Relaxed structures from a DFT study of these cases:
- a 2-atom Mo cluster on fluorinated α-Al2O3(0001), with 15.3 bridging F per nm²
- a single Mo adatom on fluorinated α-Al2O3(0001), with 15.3 bridging F per nm²
- a 3-atom Mo cluster on fluorinated α-Al2O3(0001), with 15.3 bridging F per nm²
- a 4-atom Mo cluster on fluorinated α-Al2O3(0001), with 15.3 bridging F per nm²
- a 5-atom Mo cluster on fluorinated α-Al2O3(0001), with 15.3 bridging F per nm²
- a 6-atom Mo cluster on fluorinated α-Al2O3(0001), with 15.3 bridging F per nm²

They can include metastable forms and reference structures, such as a clean host or a free molecule. Learned potentials proposed many of the starting structures, and made any amorphous part.

A slab (Al42F42Mo2O42), relaxed in rev-vdW-DF2 with the first 28 atoms held:
128
Lattice="12.5758 0 0 -6.2879 10.891 0 0 0 24.8" pbc="T T F"
F 10.911 0.64 2
F 1.388 1.123 2
F 3.873 1.349 2
F 6.419 2.195 2
F 9.472 2.679 2
F -0.618 2.905 2
F 1.928 3.751 2
F 4.981 4.235 2
F 7.466 4.461 2
F -2.564 5.307 2
F 0.489 5.791 2
F 2.975 6.017 2
F 5.521 6.863 2
F -4.002 7.347 2
F -1.516 7.573 2
F 1.03 8.419 2
F 4.082 8.903 2
F 6.568 9.129 2
F -3.462 9.975 2
F -0.409 10.458 2
F 2.077 10.684 2
Al 5.39 1.037 2.824
Al 0.899 2.593 2.824
Al 8.984 4.149 2.824
Al 4.492 5.705 2.824
Al 0.001 7.261 2.824
Al -4.49 8.817 2.824
Al 3.594 10.373 2.824
Al 2.696 0.519 3.176
Al 10.78 2.075 3.176
Al 6.289 3.63 3.176
Al 1.797 5.186 3.176
Al -2.694 6.742 3.176
Al 5.391 8.298 3.176
Al 0.899 9.854 3.176
O 4.28 0.076 4.09
O 6.778 0.555 4.09
O 9.605 0.924 4.09
O -0.212 1.632 4.09
O 2.287 2.111 4.09
O 5.114 2.48 4.09
O 7.872 3.188 4.09
O 10.371 3.667 4.09
O 0.622 4.036 4.09
O 3.381 4.744 4.09
O 5.88 5.223 4.09
O 8.707 5.591 4.09
O -1.11 6.3 4.09
O 1.389 6.779 4.09
O 4.216 7.148 4.09
O 6.974 7.856 4.09
O -3.103 8.335 4.09
O -0.276 8.703 4.09
O 2.483 9.412 4.09
O 4.981 9.891 4.09
O -4.767 10.259 4.09
Al 0.001 0 4.916
Al 8.085 1.556 4.918
Al 3.594 3.112 4.918
Al -0.898 4.668 4.918
Al 7.188 6.224 4.919
Al 2.696 7.78 4.918
Al -1.795 9.335 4.917
Al 5.391 1.037 5.457
Al 0.899 2.594 5.457
Al 8.983 4.149 5.457
Al 4.493 5.705 5.458
Al 0.001 7.261 5.457
Al -4.491 8.816 5.457
Al 3.593 10.374 5.456
O 8.359 0.112 6.286
O 11.188 0.485 6.286
O 1.115 0.96 6.286
O 3.868 1.667 6.286
O 6.697 2.04 6.286
O 9.199 2.515 6.286
O -0.623 3.223 6.286
O 2.206 3.596 6.286
O 4.707 4.07 6.285
O 7.461 4.779 6.286
O -2.284 5.151 6.284
O 0.217 5.627 6.286
O 2.97 6.335 6.287
O 5.8 6.708 6.287
O 8.301 7.183 6.285
O -1.522 7.891 6.286
O 1.308 8.264 6.286
O 3.808 8.74 6.285
O 6.562 9.448 6.284
O -3.184 9.819 6.286
O -0.682 10.294 6.286
Al 2.696 0.519 7.214
Al 10.779 2.076 7.216
Al 6.288 3.629 7.216
Al 1.798 5.186 7.216
Al -2.694 6.739 7.212
Al 5.388 8.3 7.21
Al 0.9 9.853 7.216
Al -0.001 0.002 7.534
Al 8.085 1.556 7.538
Al 3.594 3.112 7.537
Al -0.897 4.668 7.538
Al 7.187 6.219 7.54
Al 2.697 7.779 7.538
Al -1.794 9.336 7.535
F 7.042 0.405 8.38
F 9.604 1.228 8.38
F -0.474 1.48 8.38
F 2.55 1.959 8.38
F 5.112 2.781 8.379
F 7.609 3.034 8.38
F -1.941 3.518 8.379
F 0.621 4.339 8.38
F 3.119 4.59 8.38
F 6.139 5.071 8.377
F 8.71 5.892 8.374
F -1.371 6.149 8.377
F 1.654 6.628 8.381
F 4.218 7.452 8.377
F 6.722 7.712 8.372
F -2.84 8.185 8.381
F -0.277 9.007 8.38
F 2.222 9.258 8.38
F 5.247 9.74 8.38
F -4.771 10.562 8.38
F -2.273 10.812 8.381
Mo 7.748 8.204 11.384
Mo 7.139 6.79 12.525

A slab (Al42F42Mo3O42, net moment 2 μB), relaxed in r2SCAN+rVV10 with the first 28 atoms held:
129
Lattice="12.5758 0 0 -6.2879 10.891 0 0 0 24.8" pbc="T T F"
F 10.911 0.64 2
F 1.388 1.123 2
F 3.873 1.349 2
F 6.419 2.195 2
F 9.472 2.679 2
F -0.618 2.905 2
F 1.928 3.751 2
F 4.981 4.235 2
F 7.466 4.461 2
F -2.564 5.307 2
F 0.489 5.791 2
F 2.975 6.017 2
F 5.521 6.863 2
F -4.002 7.347 2
F -1.516 7.573 2
F 1.03 8.419 2
F 4.082 8.903 2
F 6.568 9.129 2
F -3.462 9.975 2
F -0.409 10.458 2
F 2.077 10.684 2
Al 5.39 1.037 2.824
Al 0.899 2.593 2.824
Al 8.984 4.149 2.824
Al 4.492 5.705 2.824
Al 0.001 7.261 2.824
Al -4.49 8.817 2.824
Al 3.594 10.373 2.824
Al 2.696 0.519 3.152
Al 10.779 2.075 3.152
Al 6.289 3.63 3.152
Al 1.797 5.187 3.152
Al -2.694 6.742 3.153
Al 5.39 8.298 3.152
Al 0.9 9.854 3.152
O 4.279 0.075 4.066
O 6.778 0.555 4.066
O 9.605 0.924 4.065
O -0.212 1.632 4.064
O 2.287 2.112 4.066
O 5.113 2.479 4.066
O 7.873 3.187 4.065
O 10.372 3.668 4.065
O 0.621 4.036 4.066
O 3.381 4.744 4.065
O 5.88 5.224 4.065
O 8.707 5.592 4.065
O -1.11 6.3 4.065
O 1.388 6.779 4.065
O 4.215 7.147 4.065
O 6.975 7.856 4.066
O -3.103 8.337 4.067
O -0.276 8.704 4.066
O 2.484 9.411 4.065
O 4.982 9.891 4.065
O -4.767 10.259 4.067
Al -0.001 0 4.879
Al 8.086 1.555 4.884
Al 3.595 3.113 4.882
Al -0.899 4.669 4.882
Al 7.187 6.223 4.881
Al 2.695 7.779 4.881
Al -1.793 9.335 4.881
Al 5.393 1.037 5.425
Al 0.897 2.597 5.423
Al 8.984 4.148 5.425
Al 4.492 5.705 5.425
Al 0.002 7.26 5.426
Al -4.49 8.815 5.426
Al 3.593 10.372 5.425
O 8.363 0.112 6.24
O 11.188 0.482 6.241
O 1.109 0.961 6.236
O 3.871 1.665 6.242
O 6.699 2.038 6.239
O 9.198 2.516 6.241
O -0.622 3.224 6.241
O 2.206 3.592 6.243
O 4.705 4.072 6.238
O 7.463 4.781 6.239
O -2.285 5.149 6.24
O 0.215 5.628 6.241
O 2.972 6.335 6.241
O 5.799 6.706 6.241
O 8.299 7.184 6.241
O -1.522 7.89 6.239
O 1.31 8.262 6.238
O 3.81 8.739 6.241
O 6.566 9.448 6.243
O -3.183 9.819 6.248
O -0.688 10.297 6.247
Al 2.685 0.522 7.136
Al 10.778 2.075 7.163
Al 6.291 3.63 7.159
Al 1.798 5.186 7.165
Al -2.695 6.738 7.163
Al 5.391 8.296 7.163
Al 0.903 9.854 7.165
Al 12.572 -0.001 7.474
Al 8.084 1.555 7.481
Al 3.595 3.113 7.481
Al -0.897 4.667 7.477
Al 7.186 6.223 7.476
Al 2.697 7.778 7.476
Al -1.788 9.323 7.478
F 7.055 0.397 8.303
F 9.602 1.241 8.309
F -0.483 1.468 8.309
F 2.562 1.947 8.302
F 5.116 2.796 8.297
F 7.603 3.028 8.307
F -1.926 3.512 8.31
F 0.618 4.353 8.31
F 3.108 4.581 8.31
F 6.157 5.068 8.309
F 8.701 5.907 8.309
F -1.384 6.136 8.308
F 1.667 6.625 8.309
F 4.212 7.464 8.309
F 6.702 7.692 8.309
F -2.831 8.179 8.307
F -0.271 9.005 8.297
F 2.215 9.247 8.309
F 5.262 9.734 8.312
F -4.77 10.582 8.309
F -2.292 10.799 8.33
Mo 3.988 0.265 10.939
Mo 5.277 1.786 11.771
Mo -0.58 10.329 11.927

A slab (Al42F42Mo3O42, net moment 2 μB), relaxed in r2SCAN+rVV10 with the first 28 atoms held:
129
Lattice="12.5758 0 0 -6.2879 10.891 0 0 0 24.8" pbc="T T F"
F 10.911 0.64 2
F 1.388 1.123 2
F 3.873 1.349 2
F 6.419 2.195 2
F 9.472 2.679 2
F -0.618 2.905 2
F 1.928 3.751 2
F 4.981 4.235 2
F 7.466 4.461 2
F -2.564 5.307 2
F 0.489 5.791 2
F 2.975 6.017 2
F 5.521 6.863 2
F -4.002 7.347 2
F -1.516 7.573 2
F 1.03 8.419 2
F 4.082 8.903 2
F 6.568 9.129 2
F -3.462 9.975 2
F -0.409 10.458 2
F 2.077 10.684 2
Al 5.39 1.037 2.824
Al 0.899 2.593 2.824
Al 8.984 4.149 2.824
Al 4.492 5.705 2.824
Al 0.001 7.261 2.824
Al -4.49 8.817 2.824
Al 3.594 10.373 2.824
Al 2.695 0.519 3.153
Al 10.781 2.075 3.152
Al 6.289 3.631 3.152
Al 1.797 5.186 3.153
Al -2.694 6.741 3.152
Al 5.391 8.298 3.152
Al 0.9 9.854 3.152
O 4.281 0.075 4.067
O 6.778 0.555 4.067
O 9.605 0.924 4.064
O -0.211 1.632 4.065
O 2.287 2.112 4.065
O 5.113 2.479 4.066
O 7.872 3.188 4.065
O 10.371 3.668 4.065
O 0.621 4.035 4.065
O 3.381 4.744 4.065
O 5.88 5.224 4.066
O 8.706 5.591 4.065
O -1.111 6.301 4.066
O 1.388 6.78 4.066
O 4.216 7.148 4.065
O 6.975 7.856 4.065
O -3.102 8.335 4.066
O -0.276 8.704 4.066
O 2.483 9.411 4.067
O 4.982 9.892 4.066
O -4.768 10.259 4.066
Al 0.002 0.001 4.882
Al 8.086 1.557 4.879
Al 3.593 3.112 4.881
Al -0.898 4.668 4.883
Al 7.187 6.224 4.881
Al 2.697 7.778 4.883
Al -1.797 9.333 4.879
Al 5.39 1.038 5.426
Al 0.898 2.594 5.425
Al 8.983 4.15 5.425
Al 4.492 5.705 5.425
Al 0 7.259 5.425
Al -4.492 8.816 5.426
Al 3.598 10.372 5.423
O 8.363 0.117 6.236
O 11.189 0.483 6.241
O 1.112 0.961 6.241
O 3.87 1.668 6.242
O 6.697 2.038 6.242
O 9.197 2.517 6.241
O -0.622 3.224 6.241
O 2.207 3.594 6.239
O 4.706 4.072 6.241
O 7.462 4.779 6.241
O -2.286 5.15 6.239
O 0.213 5.627 6.238
O 2.972 6.338 6.238
O 5.799 6.707 6.241
O 8.299 7.182 6.239
O -1.516 7.895 6.246
O 1.304 8.264 6.242
O 3.806 8.741 6.242
O 6.564 9.448 6.241
O -3.184 9.82 6.239
O -0.683 10.294 6.247
Al 0.907 9.862 7.138
Al 2.693 0.522 7.163
Al 10.781 2.075 7.163
Al 6.287 3.631 7.162
Al 1.796 5.185 7.16
Al -2.696 6.739 7.164
Al 5.389 8.298 7.165
Al 0 0 7.478
Al 8.087 1.561 7.474
Al 3.594 3.113 7.476
Al -0.896 4.668 7.48
Al 7.186 6.224 7.475
Al 2.695 7.779 7.482
Al -1.809 9.334 7.474
F 7.056 0.399 8.307
F 9.598 1.242 8.308
F -0.486 1.469 8.31
F 2.565 1.958 8.31
F 5.108 2.798 8.31
F 7.597 3.024 8.312
F -1.928 3.512 8.309
F 0.62 4.349 8.305
F 3.109 4.582 8.308
F 6.156 5.069 8.31
F 8.699 5.906 8.31
F -1.386 6.138 8.303
F 1.659 6.62 8.296
F 4.21 7.465 8.311
F 6.701 7.692 8.309
F -2.839 8.18 8.299
F -0.282 9.034 8.334
F 2.204 9.26 8.297
F 5.259 9.736 8.31
F -4.771 10.578 8.308
F -2.28 10.806 8.309
Mo 0.045 8.802 10.964
Mo 1.21 7.211 11.833
Mo -1.18 7.294 11.896

A slab (Al42F42Mo3O42, net moment 2 μB), relaxed in r2SCAN+rVV10 with the first 28 atoms held:
129
Lattice="12.5758 0 0 -6.2879 10.891 0 0 0 24.8" pbc="T T F"
F 10.911 0.64 2
F 1.388 1.123 2
F 3.873 1.349 2
F 6.419 2.195 2
F 9.472 2.679 2
F -0.618 2.905 2
F 1.928 3.751 2
F 4.981 4.235 2
F 7.466 4.461 2
F -2.564 5.307 2
F 0.489 5.791 2
F 2.975 6.017 2
F 5.521 6.863 2
F -4.002 7.347 2
F -1.516 7.573 2
F 1.03 8.419 2
F 4.082 8.903 2
F 6.568 9.129 2
F -3.462 9.975 2
F -0.409 10.458 2
F 2.077 10.684 2
Al 5.39 1.037 2.824
Al 0.899 2.593 2.824
Al 8.984 4.149 2.824
Al 4.492 5.705 2.824
Al 0.001 7.261 2.824
Al -4.49 8.817 2.824
Al 3.594 10.373 2.824
Al 2.694 0.52 3.154
Al 10.781 2.074 3.154
Al 6.289 3.63 3.153
Al 1.798 5.186 3.153
Al -2.694 6.742 3.153
Al 5.391 8.299 3.154
Al 0.9 9.854 3.153
O 4.279 0.077 4.066
O 6.778 0.556 4.066
O 9.605 0.924 4.066
O -0.211 1.632 4.066
O 2.287 2.112 4.066
O 5.114 2.479 4.067
O 7.873 3.188 4.067
O 10.371 3.667 4.065
O 0.622 4.036 4.066
O 3.381 4.744 4.066
O 5.88 5.223 4.066
O 8.706 5.592 4.067
O -1.111 6.301 4.068
O 1.388 6.78 4.066
O 4.216 7.147 4.066
O 6.976 7.856 4.066
O -3.102 8.335 4.066
O -0.277 8.703 4.067
O 2.482 9.412 4.066
O 4.982 9.892 4.066
O -4.766 10.259 4.067
Al 0.001 0.002 4.886
Al 8.086 1.555 4.883
Al 3.594 3.112 4.883
Al -0.897 4.666 4.881
Al 7.185 6.223 4.882
Al 2.697 7.78 4.882
Al -1.797 9.337 4.874
Al 5.392 1.04 5.426
Al 0.9 2.593 5.427
Al 8.981 4.145 5.424
Al 4.492 5.705 5.426
Al 0.002 7.26 5.427
Al -4.492 8.82 5.425
Al 3.596 10.373 5.426
O 8.363 0.113 6.241
O 11.19 0.483 6.243
O 1.112 0.962 6.242
O 3.871 1.669 6.242
O 6.699 2.039 6.242
O 9.198 2.516 6.241
O -0.62 3.225 6.242
O 2.207 3.595 6.242
O 4.707 4.072 6.241
O 7.465 4.782 6.243
O -2.283 5.146 6.236
O 0.214 5.629 6.244
O 2.971 6.336 6.241
O 5.8 6.705 6.238
O 8.303 7.188 6.243
O -1.522 7.893 6.25
O 1.307 8.262 6.242
O 3.805 8.74 6.24
O 6.564 9.45 6.239
O -3.181 9.816 6.244
O -0.68 10.296 6.238
Al -2.692 6.729 7.14
Al 2.694 0.523 7.166
Al 10.782 2.074 7.166
Al 6.29 3.631 7.166
Al 1.799 5.186 7.164
Al 5.388 8.3 7.16
Al 0.906 9.855 7.164
Al 8.087 1.557 7.479
Al 3.595 3.113 7.478
Al -0.894 4.665 7.478
Al 7.186 6.225 7.482
Al 2.697 7.777 7.478
Al -1.785 9.349 7.464
Al -6.287 10.89 7.486
F 7.057 0.401 8.31
F 9.601 1.242 8.311
F -0.483 1.472 8.31
F 2.565 1.96 8.311
F 5.11 2.797 8.31
F 7.601 3.026 8.31
F -1.928 3.515 8.309
F 0.618 4.355 8.313
F 3.109 4.582 8.311
F 6.157 5.069 8.311
F 8.713 5.914 8.302
F -1.386 6.141 8.306
F 1.665 6.625 8.311
F 4.211 7.464 8.309
F 6.699 7.699 8.297
F -2.813 8.187 8.34
F -0.282 9.021 8.31
F 2.212 9.248 8.31
F 5.251 9.735 8.306
F -4.766 10.574 8.303
F -2.275 10.808 8.307
Mo -3.433 8.346 10.838
Mo 7.227 8.308 11.937
Mo -4.206 10.011 12.431

A slab (Al42F42Mo3O42, net moment 2 μB), relaxed in r2SCAN+rVV10 with the first 28 atoms held:
129
Lattice="12.5758 0 0 -6.2879 10.891 0 0 0 24.8" pbc="T T F"
F 10.911 0.64 2
F 1.388 1.123 2
F 3.873 1.349 2
F 6.419 2.195 2
F 9.472 2.679 2
F -0.618 2.905 2
F 1.928 3.751 2
F 4.981 4.235 2
F 7.466 4.461 2
F -2.564 5.307 2
F 0.489 5.791 2
F 2.975 6.017 2
F 5.521 6.863 2
F -4.002 7.347 2
F -1.516 7.573 2
F 1.03 8.419 2
F 4.082 8.903 2
F 6.568 9.129 2
F -3.462 9.975 2
F -0.409 10.458 2
F 2.077 10.684 2
Al 5.39 1.037 2.824
Al 0.899 2.593 2.824
Al 8.984 4.149 2.824
Al 4.492 5.705 2.824
Al 0.001 7.261 2.824
Al -4.49 8.817 2.824
Al 3.594 10.373 2.824
Al 2.695 0.519 3.153
Al 10.78 2.075 3.153
Al 6.289 3.63 3.153
Al 1.797 5.186 3.154
Al -2.693 6.742 3.153
Al 5.39 8.298 3.153
Al 0.899 9.854 3.153
O 4.279 0.076 4.065
O 6.778 0.556 4.066
O 9.605 0.924 4.066
O -0.211 1.632 4.066
O 2.287 2.112 4.066
O 5.113 2.48 4.066
O 7.873 3.188 4.066
O 10.371 3.668 4.066
O 0.622 4.036 4.066
O 3.382 4.744 4.066
O 5.88 5.225 4.067
O 8.707 5.592 4.066
O -1.11 6.3 4.067
O 1.388 6.779 4.066
O 4.216 7.148 4.068
O 6.975 7.855 4.066
O -3.103 8.335 4.066
O -0.277 8.703 4.067
O 2.483 9.412 4.065
O 4.982 9.892 4.066
O -4.768 10.259 4.066
Al 0.001 0.001 4.883
Al 8.085 1.556 4.883
Al 3.594 3.112 4.883
Al -0.897 4.667 4.883
Al 7.189 6.223 4.879
Al 2.694 7.78 4.882
Al -1.796 9.336 4.88
Al 5.392 1.037 5.425
Al 0.899 2.593 5.427
Al 8.984 4.146 5.425
Al 4.493 5.705 5.428
Al 0.001 7.26 5.427
Al -4.49 8.817 5.423
Al 3.592 10.375 5.424
O 8.361 0.113 6.241
O 11.189 0.483 6.241
O 1.112 0.96 6.242
O 3.87 1.668 6.24
O 6.698 2.037 6.241
O 9.197 2.516 6.241
O -0.621 3.225 6.242
O 2.206 3.593 6.242
O 4.705 4.072 6.242
O 7.462 4.778 6.239
O -2.285 5.149 6.239
O 0.215 5.628 6.242
O 2.973 6.336 6.242
O 5.802 6.709 6.249
O 8.298 7.185 6.244
O -1.521 7.892 6.245
O 1.307 8.261 6.243
O 3.804 8.741 6.236
O 6.566 9.446 6.241
O -3.182 9.817 6.24
O -0.683 10.296 6.241
Al 5.381 8.304 7.147
Al 2.698 0.52 7.157
Al 10.78 2.076 7.165
Al 6.286 3.626 7.165
Al 1.798 5.186 7.166
Al -2.692 6.738 7.157
Al 0.902 9.853 7.165
Al -0.003 0.004 7.481
Al 8.086 1.555 7.478
Al 3.592 3.11 7.479
Al -0.897 4.669 7.48
Al 7.189 6.207 7.474
Al 2.697 7.777 7.481
Al -1.791 9.338 7.473
F 7.056 0.4 8.309
F 9.601 1.242 8.309
F -0.483 1.473 8.309
F 2.561 1.952 8.306
F 5.107 2.793 8.31
F 7.599 3.025 8.309
F -1.929 3.515 8.309
F 0.617 4.353 8.31
F 3.108 4.579 8.31
F 6.153 5.066 8.307
F 8.707 5.906 8.301
F -1.384 6.143 8.306
F 1.668 6.623 8.312
F 4.221 7.463 8.3
F 6.724 7.701 8.318
F -2.836 8.189 8.314
F -0.281 9.02 8.31
F 2.213 9.248 8.309
F 5.256 9.73 8.299
F -4.767 10.562 8.301
F -2.283 10.802 8.31
Mo 7.643 8.395 10.661
Mo 6.496 9.288 12.263
Mo 7.452 7.095 12.362

A slab (Al42F42Mo3O42, net moment 2 μB), relaxed in r2SCAN+rVV10 with the first 28 atoms held:
129
Lattice="12.5758 0 0 -6.2879 10.891 0 0 0 24.8" pbc="T T F"
F 10.911 0.64 2
F 1.388 1.123 2
F 3.873 1.349 2
F 6.419 2.195 2
F 9.472 2.679 2
F -0.618 2.905 2
F 1.928 3.751 2
F 4.981 4.235 2
F 7.466 4.461 2
F -2.564 5.307 2
F 0.489 5.791 2
F 2.975 6.017 2
F 5.521 6.863 2
F -4.002 7.347 2
F -1.516 7.573 2
F 1.03 8.419 2
F 4.082 8.903 2
F 6.568 9.129 2
F -3.462 9.975 2
F -0.409 10.458 2
F 2.077 10.684 2
Al 5.39 1.037 2.824
Al 0.899 2.593 2.824
Al 8.984 4.149 2.824
Al 4.492 5.705 2.824
Al 0.001 7.261 2.824
Al -4.49 8.817 2.824
Al 3.594 10.373 2.824
Al 2.696 0.519 3.152
Al 10.78 2.075 3.152
Al 6.289 3.63 3.152
Al 1.797 5.187 3.152
Al -2.694 6.742 3.152
Al 5.39 8.298 3.152
Al 0.9 9.854 3.152
O 4.28 0.075 4.066
O 6.778 0.555 4.066
O 9.604 0.924 4.065
O -0.212 1.632 4.064
O 2.287 2.112 4.066
O 5.113 2.479 4.065
O 7.874 3.187 4.065
O 10.372 3.668 4.065
O 0.621 4.036 4.066
O 3.381 4.744 4.065
O 5.88 5.224 4.065
O 8.706 5.592 4.065
O -1.109 6.3 4.065
O 1.389 6.78 4.065
O 4.215 7.147 4.066
O 6.975 7.856 4.065
O -3.103 8.337 4.067
O -0.276 8.704 4.066
O 2.484 9.411 4.065
O 4.982 9.891 4.065
O -4.766 10.26 4.067
Al -0.001 0 4.879
Al 8.086 1.556 4.884
Al 3.594 3.113 4.88
Al -0.899 4.669 4.882
Al 7.187 6.223 4.881
Al 2.696 7.779 4.882
Al -1.793 9.334 4.881
Al 5.394 1.037 5.425
Al 0.896 2.598 5.423
Al 8.983 4.147 5.425
Al 4.492 5.705 5.425
Al 0.002 7.26 5.426
Al -4.49 8.815 5.426
Al 3.593 10.371 5.426
O 8.363 0.112 6.24
O 11.189 0.482 6.241
O 1.108 0.963 6.237
O 3.871 1.666 6.241
O 6.699 2.037 6.24
O 9.197 2.516 6.242
O -0.622 3.224 6.242
O 2.206 3.591 6.244
O 4.705 4.072 6.239
O 7.463 4.78 6.241
O -2.286 5.148 6.241
O 0.214 5.628 6.242
O 2.972 6.335 6.241
O 5.799 6.705 6.241
O 8.298 7.184 6.24
O -1.521 7.89 6.239
O 1.31 8.261 6.239
O 3.809 8.739 6.241
O 6.567 9.448 6.244
O -3.183 9.819 6.249
O -0.689 10.297 6.248
Al 2.685 0.524 7.133
Al 10.778 2.075 7.164
Al 6.291 3.63 7.162
Al 1.797 5.186 7.165
Al -2.696 6.738 7.163
Al 5.391 8.296 7.164
Al 0.903 9.853 7.166
Al 12.572 -0.001 7.475
Al 8.085 1.554 7.482
Al 3.596 3.115 7.478
Al -0.897 4.667 7.478
Al 7.186 6.222 7.477
Al 2.697 7.778 7.477
Al -1.789 9.321 7.479
F 7.053 0.397 8.304
F 9.602 1.241 8.31
F -0.482 1.468 8.309
F 2.564 1.948 8.304
F 5.114 2.794 8.299
F 7.602 3.027 8.308
F -1.927 3.512 8.31
F 0.618 4.354 8.31
F 3.107 4.58 8.311
F 6.157 5.067 8.309
F 8.701 5.907 8.308
F -1.385 6.136 8.309
F 1.666 6.624 8.309
F 4.212 7.464 8.31
F 6.703 7.692 8.309
F -2.833 8.179 8.304
F -0.271 9.003 8.298
F 2.215 9.247 8.309
F 5.263 9.733 8.313
F -4.768 10.585 8.309
F -2.288 10.806 8.326
Mo 3.946 0.236 10.901
Mo 5.314 1.634 11.93
Mo -0.818 10.124 11.963

A slab (Al42F42Mo3O42, net moment 2 μB), relaxed in r2SCAN+rVV10 with the first 28 atoms held:
129
Lattice="12.5758 0 0 -6.2879 10.891 0 0 0 24.8" pbc="T T F"
F 10.911 0.64 2
F 1.388 1.123 2
F 3.873 1.349 2
F 6.419 2.195 2
F 9.472 2.679 2
F -0.618 2.905 2
F 1.928 3.751 2
F 4.981 4.235 2
F 7.466 4.461 2
F -2.564 5.307 2
F 0.489 5.791 2
F 2.975 6.017 2
F 5.521 6.863 2
F -4.002 7.347 2
F -1.516 7.573 2
F 1.03 8.419 2
F 4.082 8.903 2
F 6.568 9.129 2
F -3.462 9.975 2
F -0.409 10.458 2
F 2.077 10.684 2
Al 5.39 1.037 2.824
Al 0.899 2.593 2.824
Al 8.984 4.149 2.824
Al 4.492 5.705 2.824
Al 0.001 7.261 2.824
Al -4.49 8.817 2.824
Al 3.594 10.373 2.824
Al 2.696 0.518 3.152
Al 10.78 2.075 3.152
Al 6.289 3.63 3.152
Al 1.797 5.187 3.152
Al -2.694 6.742 3.153
Al 5.391 8.298 3.152
Al 0.9 9.854 3.152
O 4.28 0.076 4.067
O 6.778 0.556 4.067
O 9.605 0.924 4.066
O -0.212 1.633 4.065
O 2.287 2.112 4.065
O 5.113 2.479 4.065
O 7.873 3.187 4.066
O 10.371 3.668 4.066
O 0.621 4.036 4.066
O 3.381 4.744 4.066
O 5.879 5.223 4.066
O 8.706 5.591 4.065
O -1.11 6.3 4.065
O 1.389 6.779 4.065
O 4.215 7.147 4.066
O 6.975 7.856 4.066
O -3.103 8.337 4.067
O -0.275 8.703 4.066
O 2.484 9.412 4.065
O 4.982 9.892 4.065
O -4.766 10.26 4.068
Al 0 0.001 4.881
Al 8.086 1.555 4.883
Al 3.594 3.112 4.876
Al -0.9 4.669 4.882
Al 7.187 6.224 4.882
Al 2.696 7.779 4.881
Al -1.793 9.334 4.883
Al 5.392 1.036 5.425
Al 0.895 2.598 5.422
Al 8.983 4.148 5.426
Al 4.493 5.706 5.426
Al 0.002 7.26 5.426
Al -4.49 8.816 5.428
Al 3.595 10.372 5.426
O 8.363 0.113 6.241
O 11.189 0.482 6.242
O 1.109 0.966 6.237
O 3.869 1.668 6.239
O 6.696 2.038 6.242
O 9.196 2.516 6.242
O -0.622 3.225 6.242
O 2.205 3.593 6.242
O 4.705 4.072 6.242
O 7.463 4.779 6.242
O -2.286 5.148 6.241
O 0.214 5.628 6.241
O 2.973 6.335 6.242
O 5.799 6.705 6.242
O 8.297 7.183 6.24
O -1.52 7.89 6.239
O 1.311 8.261 6.238
O 3.809 8.74 6.242
O 6.566 9.449 6.242
O -3.18 9.82 6.248
O -0.687 10.296 6.245
Al 2.685 0.523 7.139
Al 10.779 2.075 7.165
Al 6.291 3.629 7.163
Al 1.796 5.188 7.164
Al -2.696 6.739 7.164
Al 5.392 8.297 7.164
Al 0.902 9.853 7.162
Al -0.001 -0.001 7.48
Al 8.085 1.554 7.48
Al 3.593 3.117 7.47
Al -0.898 4.668 7.479
Al 7.186 6.222 7.478
Al 2.697 7.779 7.477
Al -1.79 9.322 7.484
F 7.052 0.398 8.306
F 9.601 1.24 8.31
F -0.482 1.47 8.309
F 2.574 1.953 8.312
F 5.103 2.794 8.314
F 7.596 3.023 8.311
F -1.928 3.512 8.31
F 0.618 4.353 8.31
F 3.107 4.579 8.312
F 6.155 5.066 8.309
F 8.7 5.903 8.308
F -1.385 6.136 8.309
F 1.668 6.625 8.311
F 4.211 7.465 8.311
F 6.701 7.69 8.312
F -2.834 8.176 8.301
F -0.269 9.002 8.295
F 2.216 9.25 8.308
F 5.261 9.735 8.312
F -4.762 10.582 8.296
F -2.268 10.82 8.318
Mo 4.076 0.221 10.906
Mo -0.922 9.728 11.936
Mo -3.312 9.628 12.014
